Relaxed structures from a DFT study of interstitial H near the interface of Al2O3 on Si(001)

They can include metastable forms and reference structures, such as a clean host or a free molecule. Learned potentials proposed many of the starting structures, and made any amorphous part.

A periodic cell (Al54H5O93Si104, net moment 1 μB), relaxed in r2SCAN:
256
Lattice="10.8885 0 0 0 10.8885 0 0.0498 0.3116 31.9149" pbc="T T T"
O 4.011 7.081 0.121
Si 3.047 2.979 0.338
H 0.966 4.316 0.282
Si 8.325 2.56 0.538
Si 5.132 5.938 0.491
Si 5.989 10.406 0.483
Si 10.867 5.394 0.566
Si 7.748 8.772 0.644
Si 10.683 0.437 0.675
Si 3.001 8.241 0.685
Si 1.487 1.683 1.741
Si 6.838 1.321 1.84
Si 1.32 6.959 1.773
Si 6.783 7.006 1.839
Si 9.429 4.186 1.91
Si 4.153 4.297 1.899
Si 9.489 9.708 1.901
Si 4.266 9.685 1.97
Si 2.799 0.233 3.131
Si 5.524 2.848 3.155
Si 0.028 2.885 3.21
Si 2.689 5.611 3.203
Si 8.125 5.613 3.202
Si 0.027 8.327 3.176
Si 8.191 0.141 3.345
Si 5.509 8.294 3.354
Si 1.414 9.724 4.497
Si 4.132 1.544 4.558
Si 9.588 1.53 4.612
Si 1.369 4.25 4.587
Si 6.822 4.224 4.573
Si 4.07 6.938 4.599
Si 9.539 6.968 4.551
Si 6.857 9.653 4.694
Si 0.06 0.148 5.931
Si 2.753 2.884 5.934
Si 0.017 5.618 5.942
Si 5.448 5.574 5.942
Si 2.738 8.351 5.92
Si 5.466 0.173 5.969
Si 8.211 2.9 5.953
Si 8.227 8.294 6.004
Si 1.401 1.511 7.304
Si 6.848 1.532 7.317
Si 4.102 4.235 7.309
Si 9.562 4.255 7.319
Si 6.825 6.93 7.314
Si 1.389 6.987 7.297
Si 4.101 9.682 7.31
Si 9.596 9.688 7.311
Si 2.744 0.146 8.686
Si 8.224 0.158 8.674
Si 0.03 2.871 8.678
Si 5.472 2.895 8.675
Si 2.758 5.611 8.666
Si 8.197 5.597 8.694
Si 0.047 8.338 8.687
Si 5.473 8.316 8.675
Si 4.118 1.516 10.009
Si 1.395 4.245 10.016
Si 6.841 4.235 10.048
Si 9.559 6.992 10.026
Si 6.86 9.677 10.022
Si 9.562 1.516 10.069
Si 4.126 6.949 10.051
Si 1.388 9.684 10.072
Si 5.514 0.186 11.36
Si 2.745 2.859 11.376
Si 8.168 2.865 11.436
Si 0.033 5.623 11.363
Si 5.527 5.616 11.436
Si 2.757 8.306 11.416
Si 8.208 8.329 11.431
Si 0.021 0.147 11.465
Si 4.163 4.177 12.691
Si 9.532 4.298 12.7
Si 4.177 9.698 12.671
Si 1.401 1.526 12.792
Si 6.82 1.492 12.831
Si 1.376 6.941 12.769
Si 6.898 6.97 12.842
Si 9.515 9.692 12.843
Si 2.816 5.524 14.011
Si 10.835 2.944 14.057
Si 5.527 8.433 14.11
Si 2.853 11.006 14.07
Si 5.445 2.866 14.19
Si 8.265 5.573 14.233
Si 10.879 8.286 14.166
Si 8.139 0.152 14.28
Si 4.156 6.969 15.254
Si 1.442 4.184 15.358
Si 1.435 9.686 15.369
Si 9.491 1.656 15.517
Si 4.091 1.479 15.583
Si 6.835 4.193 15.554
Si 9.596 6.95 15.668
Si 6.757 9.697 15.728
Si 0.441 0.599 16.437
Si 2.142 2.285 16.606
Si 2.684 8.148 16.623
Si 0.522 5.813 16.748
Si 5.686 5.907 16.662
Si 7.979 8.108 17.034
Si 5.582 0.444 17.147
Si 7.964 2.717 17.079
O 1.574 7.028 17.128
O 6.857 6.914 17.267
O 6.961 1.386 17.536
H 4.898 5.366 17.784
O 3.616 8.714 17.796
H 0.095 0.297 17.851
O 0.439 5.043 18.176
O 2.188 2.37 18.259
O 8.544 8.761 18.382
O 8.345 3.342 18.489
O 5.174 0.387 18.772
Al 1.623 0.879 19.326
Al 0.992 3.66 19.299
O 1.517 10.057 19.265
Al 7.027 0.865 19.47
Al 3.773 8.255 19.462
O 8.787 0.596 19.628
O 5.471 7.613 19.594
O 0.33 2.055 19.702
O 2.436 4.684 19.662
O 5.348 4.737 19.823
Al 1.153 6.083 19.765
O 7.931 5.586 19.881
O 2.266 7.493 19.986
Al 8.666 9.598 19.955
Al 6.267 6.136 20.073
O 10.706 7.257 20.079
Al 7.712 3.755 20.193
O 6.608 2.315 20.32
O 6.926 10.118 20.304
Al 0.885 8.814 20.363
Al 4.411 0.208 20.48
O 0.122 4.767 20.517
O 2.872 1.063 20.573
Al 3.871 4.447 20.62
Al 9.846 1.552 20.677
Al 9.189 6.555 20.733
O 4.295 9.388 20.718
O 10.2 9.655 20.811
Al 6.044 8.685 20.999
O 8.142 8.073 21.094
O 9.116 3.092 21.207
O 4.139 3.04 21.654
O 6.13 6.646 21.799
O 5.294 0.725 21.919
O 3.437 5.542 22.031
O 10.643 0.916 22.091
Al 2.718 2.025 22.068
Al 5.869 2.506 22.092
O 6.962 4.056 22.061
O 1.411 9.241 22.123
O 1.5 3.318 22.188
Al 10.555 4.379 22.181
O 9.122 5.634 22.271
Al 10.644 10.015 22.542
Al 4.701 6.471 22.795
O 6.245 9.143 22.75
O 7.418 1.667 22.913
Al 8.246 8.418 22.896
Al 6.711 10.934 22.922
Al 8.377 3.117 22.999
Al 2.206 4.71 23.011
Al 7.274 5.552 23.135
O 0.748 5.653 23.071
O 10.036 8.295 23.197
O 8.396 10.203 23.22
O 4.017 7.956 23.307
O 2.113 1.061 23.389
Al 2.472 8.787 23.418
O 10.127 3.131 23.508
Al 0.342 1.688 23.684
O 5.338 2.709 23.974
O 5.521 5.526 23.994
Al 0.047 7 24.016
O 7.679 7.137 23.967
O 8.006 4.326 24.332
Al 5.028 9.2 24.285
O 10.719 10.828 24.287
O 2.994 4.033 24.396
O 5.82 10.839 24.529
O 1.501 7.887 24.598
O 3.286 9.881 24.595
Al 4.748 4.169 24.713
Al 9.096 10.489 24.845
Al 2.24 0.473 25.126
Al 5.127 1.423 25.126
O 1.046 2.002 25.444
O 10.278 6.17 25.417
Al 8.917 5.053 25.624
Al 7.425 7.66 25.668
O 5.745 8.294 25.655
O 8.555 9.047 25.68
O 3.499 1.596 25.752
Al 2.306 3.187 25.951
O 8.558 0.613 26.194
Al 2.01 8.39 26.252
O 1.809 4.938 26.432
O 7.716 6.058 26.427
O 1.511 10.184 26.409
O 4.451 4.319 26.469
O 5.892 2.028 26.604
O 3.501 7.416 26.704
O 9.9 4.219 26.867
Al 0.296 5.699 27.041
Al 3.319 5.674 27.028
Al 7.361 1.363 27.21
O 0.872 7.482 27.252
Al 5.18 8.055 27.405
Al 8.256 9.737 27.365
Al 4.686 2.852 27.709
O 7.348 8.25 27.683
Al 0.431 10.838 27.687
O 2.767 2.925 27.842
O 9.98 9.672 27.92
Al 9.691 2.948 28.015
O 7.971 2.639 28.2
Al 7.64 6.538 28.155
O 7.068 10.856 28.22
O 10.573 1.45 28.324
O 5.723 6.536 28.261
O 9.546 6.745 28.402
O 4.703 9.377 28.367
Al 10.656 8.085 28.496
O 4.423 1.296 28.782
O 0.639 5.139 28.819
O 3.343 5.401 28.766
O 1.775 10.872 28.914
Al 2.682 1.499 28.957
O 5.577 3.781 28.972
Al 5.454 10.716 29.105
O 7.996 5.196 29.284
Al 2.083 4.257 29.416
Al 4.983 5.427 29.413
Al 7.261 3.641 29.527
Al 9.85 5.341 29.612
O 9.909 3.457 29.713
O 0.5 8.513 29.949
O 1.597 2.49 29.983
Al 10.806 1.971 30.155
Al 1.343 9.897 30.362
O 5.723 10.866 30.828
O 0.273 0.327 31.024
O 2.903 4.317 31.007
O 5.643 5.666 30.991
O 7.491 3.148 31.155
O 10.094 6.088 31.157
H 8.225 8.694 31.183
O 2.593 9.607 31.475
H 3.972 2.145 31.836
O 9.736 1.96 31.906

A periodic cell (Al54H5O93Si104, charge -1), relaxed in r2SCAN:
256
Lattice="10.8885 0 0 0 10.8885 0 0.0498 0.3116 31.9149" pbc="T T T"
O 1.438 4.19 0.094
O 4.021 7.071 0.119
Si 8.323 2.556 0.482
Si 0.266 5.328 0.474
H 8.289 5.421 0.487
Si 5.994 10.424 0.508
Si 5.106 5.911 0.555
Si 10.708 0.456 0.714
Si 3.041 8.234 0.744
Si 7.713 8.747 0.667
Si 2.547 3.142 0.764
Si 9.175 4.528 1.425
Si 1.392 6.94 1.841
Si 6.873 1.328 1.852
Si 6.771 6.977 1.88
Si 9.486 9.694 1.885
Si 4.105 4.327 2.002
Si 4.294 9.686 2.015
Si 1.383 1.566 2.052
Si 2.822 0.149 3.248
Si 5.517 2.825 3.168
Si 10.77 2.972 3.205
Si 8.15 5.606 3.22
Si 0.024 8.302 3.181
Si 2.702 5.633 3.346
Si 8.219 0.142 3.367
Si 5.513 8.286 3.391
Si 4.151 1.524 4.61
Si 9.609 1.536 4.649
Si 1.341 4.19 4.616
Si 6.85 4.192 4.582
Si 9.559 6.94 4.582
Si 1.409 9.658 4.566
Si 4.1 6.949 4.692
Si 6.882 9.641 4.715
Si 0.056 0.126 5.959
Si 5.492 0.151 6.002
Si 2.76 2.874 5.964
Si 8.205 2.86 5.985
Si 5.485 5.548 5.969
Si 0.033 5.588 5.971
Si 2.737 8.32 5.997
Si 8.245 8.275 6.023
Si 1.412 1.486 7.329
Si 4.124 4.211 7.336
Si 9.558 4.233 7.341
Si 6.847 6.91 7.344
Si 4.11 9.672 7.349
Si 9.609 9.661 7.347
Si 6.855 1.508 7.366
Si 1.392 6.945 7.352
Si 2.753 0.131 8.713
Si 8.236 0.13 8.7
Si 0.034 2.849 8.687
Si 5.48 2.875 8.705
Si 2.775 5.577 8.692
Si 8.21 5.575 8.72
Si 0.051 8.31 8.718
Si 5.482 8.293 8.692
Si 4.122 1.499 10.041
Si 1.4 4.215 10.038
Si 6.866 9.652 10.046
Si 9.574 1.493 10.091
Si 6.851 4.215 10.077
Si 4.136 6.926 10.073
Si 9.566 6.967 10.061
Si 1.395 9.661 10.097
Si 5.521 0.164 11.37
Si 2.744 2.834 11.391
Si 8.18 2.841 11.448
Si 0.043 5.598 11.379
Si 5.537 5.597 11.448
Si 2.761 8.279 11.427
Si 8.21 8.305 11.446
Si 0.03 0.125 11.48
Si 4.161 4.162 12.699
Si 9.54 4.275 12.718
Si 4.183 9.673 12.68
Si 1.404 1.504 12.815
Si 6.832 1.466 12.844
Si 1.381 6.919 12.79
Si 6.903 6.951 12.863
Si 9.52 9.667 12.859
Si 2.823 5.505 14.014
Si 10.844 2.926 14.066
Si 5.527 8.408 14.11
Si 2.853 10.975 14.068
Si 5.448 2.845 14.171
Si 8.272 5.556 14.237
Si 10.875 8.261 14.176
Si 8.151 11.02 14.288
Si 4.147 6.96 15.267
Si 1.444 4.178 15.372
Si 1.432 9.661 15.379
Si 9.498 1.645 15.533
Si 6.822 4.18 15.543
Si 4.1 1.456 15.566
Si 9.595 6.927 15.696
Si 6.764 9.665 15.729
Si 0.462 0.595 16.427
Si 2.163 2.273 16.579
Si 2.67 8.126 16.623
Si 5.681 5.888 16.651
Si 0.519 5.793 16.763
Si 7.951 2.717 17.049
Si 7.968 8.081 17.04
Si 5.588 0.415 17.103
O 1.574 7.004 17.181
O 6.848 6.881 17.31
O 6.961 1.371 17.521
H 4.88 5.348 17.766
O 3.599 8.715 17.796
H 0.153 0.309 17.858
O 2.21 2.347 18.244
O 0.432 5.023 18.209
O 8.515 8.736 18.409
O 8.283 3.343 18.478
O 5.189 0.363 18.744
Al 1.078 3.62 19.248
Al 1.621 0.846 19.286
O 1.522 10.02 19.28
Al 7.023 0.879 19.413
Al 3.745 8.267 19.454
O 8.786 0.605 19.605
O 2.522 4.668 19.578
O 5.449 7.623 19.584
O 0.349 2.047 19.679
Al 1.179 6.045 19.741
O 5.447 4.694 19.821
O 7.939 5.618 19.857
Al 8.654 9.631 19.938
Al 6.277 6.163 20.01
O 2.266 7.469 20.004
Al 7.63 3.779 20.146
O 10.708 7.203 20.088
O 6.586 2.289 20.319
O 6.913 10.158 20.325
Al 0.874 8.777 20.354
Al 4.441 11.082 20.429
O 2.898 1.041 20.517
Al 9.837 1.6 20.626
Al 3.926 4.423 20.562
O 0.304 4.676 20.577
Al 9.138 6.633 20.703
O 4.293 9.386 20.716
O 10.188 9.627 20.797
Al 6.039 8.695 20.983
O 8.098 8.107 21.092
O 9.08 3.134 21.156
O 4.149 3.032 21.621
O 6.116 6.634 21.766
O 5.237 0.725 21.931
O 10.627 0.93 22.039
O 6.941 4.058 22.046
O 3.426 5.498 21.984
Al 2.828 1.906 22.063
Al 5.863 2.495 22.067
Al 10.458 4.434 22.144
O 1.395 9.212 22.108
O 9.104 5.688 22.229
O 1.535 3.113 22.363
Al 10.655 10.034 22.513
Al 4.666 6.469 22.74
O 6.238 9.134 22.747
O 7.386 1.665 22.897
Al 8.223 8.443 22.897
Al 6.687 10.927 22.911
Al 8.342 3.117 22.966
Al 2.196 4.64 22.959
O 0.744 5.604 23.051
Al 7.239 5.573 23.094
O 10.015 8.3 23.17
O 8.378 10.219 23.239
O 2.194 0.892 23.337
O 3.997 7.963 23.261
O 10.086 3.168 23.44
Al 2.445 8.776 23.409
Al 0.444 1.805 23.51
Al 10.924 6.991 23.941
O 5.319 2.722 23.961
O 5.504 5.565 23.966
O 7.668 7.141 23.957
O 10.773 10.817 24.241
O 7.961 4.343 24.301
Al 4.998 9.176 24.282
O 3.027 4.098 24.389
O 5.755 10.826 24.503
O 1.481 7.848 24.57
Al 4.777 4.2 24.695
O 3.223 9.764 24.721
Al 9.155 10.485 24.833
Al 2.165 0.45 25.1
Al 5.096 1.421 25.095
O 1.062 2.065 25.288
O 10.251 6.156 25.335
Al 8.877 5.052 25.591
O 5.724 8.28 25.642
O 3.468 1.581 25.706
Al 7.414 7.672 25.653
O 8.561 9.046 25.679
Al 2.335 3.177 25.843
O 8.559 0.611 26.163
Al 2.019 8.444 26.2
O 7.726 6.084 26.446
O 1.46 10.226 26.45
O 4.508 4.353 26.467
O 1.882 4.943 26.458
O 5.897 2.03 26.557
O 9.898 4.204 26.776
O 3.49 7.447 26.76
Al 0.311 5.729 26.866
Al 3.398 5.71 27.049
Al 7.381 1.388 27.17
O 0.813 7.509 27.155
Al 8.236 9.765 27.346
Al 5.204 8.119 27.42
O 2.743 2.922 27.734
Al 4.745 2.881 27.669
O 7.271 8.29 27.66
Al 0.439 10.852 27.782
O 9.943 9.727 27.917
Al 9.718 2.989 27.999
O 7.997 2.683 28.132
Al 7.632 6.588 28.177
O 7.074 10.905 28.211
O 5.677 6.561 28.28
O 10.637 1.518 28.356
Al 10.652 8.137 28.446
O 4.709 9.454 28.356
O 9.455 6.885 28.498
O 0.538 5.182 28.601
O 4.455 1.38 28.769
O 3.328 5.295 28.835
O 5.621 3.807 28.925
Al 1.93 4.199 28.915
O 1.842 10.966 28.946
Al 2.727 1.57 28.959
Al 5.474 10.772 29.127
O 7.991 5.229 29.31
Al 5.013 5.415 29.428
Al 7.3 3.635 29.503
Al 9.86 5.423 29.594
O 9.929 3.531 29.692
O 0.595 8.66 29.803
O 1.667 2.705 29.909
Al 10.864 2.089 30.222
Al 1.434 9.973 30.394
O 5.693 10.902 30.847
O 7.497 2.958 31.048
O 5.521 5.544 31.049
O 10.579 6.122 30.993
O 0.43 0.45 31.058
H 8.173 8.668 31.196
O 2.628 9.587 31.517
H 3.406 2.821 31.595
O 9.801 1.994 31.892

A periodic cell (Al54H5O93Si104, charge +1), relaxed in r2SCAN:
256
Lattice="10.8885 0 0 0 10.8885 0 0.0498 0.3116 31.9149" pbc="T T T"
O 9.67 1.685 0.044
O 1.448 4.249 0.048
O 4.037 7.118 0.092
Si 8.161 2.309 0.393
Si 0.283 5.342 0.511
Si 5.093 5.928 0.513
Si 5.978 10.385 0.48
Si 7.741 8.759 0.631
Si 10.677 0.455 0.68
Si 2.564 3.19 0.685
Si 3.044 8.279 0.702
H 8.687 3.726 1.027
Si 1.397 6.996 1.81
Si 6.797 6.979 1.83
Si 6.767 1.288 1.898
Si 1.431 1.553 1.943
Si 9.492 9.698 1.876
Si 4.092 4.356 1.971
Si 4.301 9.678 2.015
Si 9.743 4.375 2.097
Si 2.833 0.165 3.238
Si 5.484 2.872 3.172
Si 8.176 5.665 3.244
Si 0.03 8.33 3.179
Si 2.702 5.669 3.309
Si 8.207 0.13 3.352
Si 0.032 2.814 3.371
Si 5.538 8.266 3.377
Si 4.139 1.549 4.613
Si 6.848 4.221 4.571
Si 9.564 7.008 4.613
Si 1.413 9.684 4.56
Si 9.541 1.497 4.709
Si 1.385 4.27 4.664
Si 4.097 6.964 4.68
Si 6.868 9.648 4.715
Si 0.065 0.128 5.979
Si 5.48 0.168 5.997
Si 2.763 2.886 5.987
Si 8.184 2.898 6.004
Si 0.014 5.626 5.995
Si 5.479 5.571 5.965
Si 2.742 8.344 5.989
Si 8.234 8.315 6.049
Si 1.403 1.507 7.345
Si 4.126 4.236 7.343
Si 6.839 1.523 7.369
Si 9.553 4.254 7.358
Si 6.838 6.93 7.351
Si 1.397 6.976 7.356
Si 4.106 9.691 7.352
Si 9.604 9.685 7.37
Si 2.748 0.146 8.718
Si 8.228 0.158 8.71
Si 0.027 2.868 8.7
Si 5.47 2.888 8.712
Si 2.771 5.599 8.697
Si 8.2 5.596 8.727
Si 0.051 8.33 8.727
Si 5.474 8.312 8.697
Si 4.113 1.513 10.047
Si 1.397 4.235 10.042
Si 6.86 9.67 10.049
Si 9.566 1.513 10.103
Si 6.843 4.231 10.08
Si 4.13 6.945 10.08
Si 9.561 6.985 10.063
Si 1.392 9.68 10.105
Si 5.514 0.179 11.373
Si 2.737 2.849 11.394
Si 0.037 5.615 11.38
Si 2.755 8.295 11.432
Si 8.204 8.322 11.448
Si 0.023 0.14 11.485
Si 8.17 2.859 11.454
Si 5.529 5.613 11.451
Si 4.156 4.175 12.699
Si 9.533 4.292 12.719
Si 4.177 9.686 12.682
Si 1.398 1.518 12.817
Si 6.824 1.48 12.846
Si 1.374 6.933 12.792
Si 6.898 6.964 12.863
Si 9.515 9.679 12.861
Si 2.815 5.516 14.012
Si 10.837 2.939 14.064
Si 5.521 8.419 14.108
Si 2.846 10.987 14.069
Si 5.44 2.858 14.173
Si 8.264 5.569 14.239
Si 10.868 8.271 14.177
Si 8.144 0.142 14.284
Si 4.139 6.97 15.262
Si 1.438 4.186 15.368
Si 1.426 9.67 15.377
Si 9.491 1.655 15.525
Si 6.815 4.19 15.543
Si 4.094 1.465 15.564
Si 9.59 6.935 15.695
Si 6.76 9.673 15.723
Si 0.45 0.602 16.421
Si 2.154 2.277 16.571
Si 5.672 5.898 16.648
Si 2.663 8.133 16.622
Si 0.512 5.796 16.763
Si 7.946 2.722 17.043
Si 7.964 8.088 17.035
Si 5.587 0.42 17.095
O 1.566 7.009 17.171
O 6.842 6.891 17.296
O 6.96 1.375 17.507
H 0.136 0.317 17.85
H 4.869 5.36 17.762
O 3.6 8.716 17.789
O 2.196 2.345 18.233
O 0.426 5.021 18.204
O 8.511 8.744 18.4
O 8.284 3.342 18.471
O 5.194 0.357 18.732
Al 1.074 3.614 19.244
Al 1.618 0.837 19.278
O 1.51 10.013 19.263
Al 7.026 0.877 19.404
Al 3.745 8.26 19.447
O 8.788 0.604 19.594
O 2.519 4.663 19.566
O 5.448 7.617 19.579
O 0.354 2.039 19.691
Al 1.178 6.038 19.737
O 5.448 4.686 19.81
O 7.937 5.613 19.844
Al 8.655 9.634 19.931
Al 6.275 6.156 20.004
O 2.264 7.462 19.994
Al 7.625 3.776 20.136
O 10.704 7.197 20.078
O 6.587 2.284 20.312
Al 0.87 8.767 20.34
O 6.914 10.163 20.326
Al 4.445 11.075 20.417
O 2.901 1.03 20.497
Al 3.924 4.416 20.547
Al 9.832 1.596 20.624
O 0.309 4.668 20.576
Al 9.131 6.634 20.685
O 4.294 9.38 20.707
O 10.187 9.624 20.794
Al 6.04 8.696 20.967
O 8.092 8.107 21.077
O 9.075 3.133 21.152
O 4.147 3.025 21.602
O 6.121 6.616 21.762
O 5.229 0.72 21.927
Al 2.836 1.892 22.042
O 6.936 4.049 22.045
O 3.421 5.482 21.982
O 10.598 0.923 22.054
Al 5.858 2.488 22.052
Al 10.432 4.442 22.128
O 1.394 9.189 22.098
O 9.088 5.694 22.218
O 1.547 3.099 22.374
Al 10.667 10.02 22.506
Al 4.667 6.455 22.726
O 6.237 9.121 22.736
O 7.373 1.661 22.905
Al 8.217 8.435 22.88
Al 6.685 10.918 22.903
Al 8.335 3.109 22.96
Al 2.18 4.641 22.953
O 0.726 5.599 23.043
Al 7.234 5.568 23.079
O 10.007 8.292 23.167
O 2.18 0.878 23.305
O 3.997 7.945 23.255
O 8.369 10.205 23.258
O 10.081 3.179 23.431
Al 2.44 8.743 23.396
Al 0.45 1.828 23.474
O 5.278 2.722 23.942
Al 10.914 6.983 23.933
O 5.499 5.563 23.965
O 7.67 7.134 23.952
O 10.805 10.763 24.248
O 7.959 4.341 24.299
Al 4.994 9.161 24.265
O 2.983 4.151 24.431
O 5.745 10.81 24.492
O 1.478 7.818 24.571
Al 4.757 4.201 24.68
O 3.207 9.74 24.707
Al 9.18 10.44 24.829
Al 2.122 0.409 25.048
Al 5.06 1.402 25.049
O 1.028 2.046 25.271
O 10.268 6.158 25.351
Al 8.882 5.063 25.573
Al 7.416 7.665 25.635
O 5.729 8.28 25.642
O 3.432 1.549 25.654
O 8.591 9.012 25.709
Al 2.324 3.122 25.816
O 8.587 0.571 26.171
Al 2.013 8.425 26.188
O 1.457 10.202 26.436
O 5.865 1.985 26.527
O 4.517 4.34 26.458
O 7.741 6.092 26.451
O 1.855 4.871 26.622
O 3.484 7.428 26.742
O 9.893 4.233 26.795
Al 0.28 5.746 26.911
Al 3.427 5.697 27.036
Al 7.356 1.342 27.113
O 0.809 7.513 27.198
Al 5.206 8.109 27.409
Al 8.25 9.742 27.357
Al 4.732 2.849 27.634
O 2.772 2.854 27.685
O 7.258 8.29 27.688
Al 0.422 10.848 27.715
Al 9.68 2.967 27.943
O 9.956 9.717 27.975
O 7.967 2.655 28.065
Al 7.621 6.588 28.175
O 7.069 10.891 28.202
O 10.643 1.522 28.279
O 5.669 6.539 28.264
O 4.688 9.418 28.374
Al 10.652 8.123 28.504
O 9.429 6.891 28.574
Al 1.915 4.202 28.736
O 0.494 5.221 28.693
O 4.455 1.344 28.765
O 3.329 5.276 28.817
Al 2.729 1.533 28.921
O 5.594 3.774 28.905
O 1.79 10.947 28.939
Al 5.471 10.746 29.099
O 7.957 5.196 29.298
Al 7.274 3.602 29.414
Al 5.003 5.389 29.399
Al 9.805 5.385 29.618
O 9.877 3.467 29.665
O 1.67 2.719 29.831
O 0.557 8.574 29.925
Al 10.904 2.071 30.084
Al 1.383 9.957 30.377
O 5.696 10.887 30.832
O 0.359 0.475 31.016
O 7.419 2.922 30.985
O 5.511 5.538 31.03
O 10.24 5.948 31.205
H 8.207 8.696 31.161
H 3.413 2.865 31.519
O 2.597 9.661 31.522
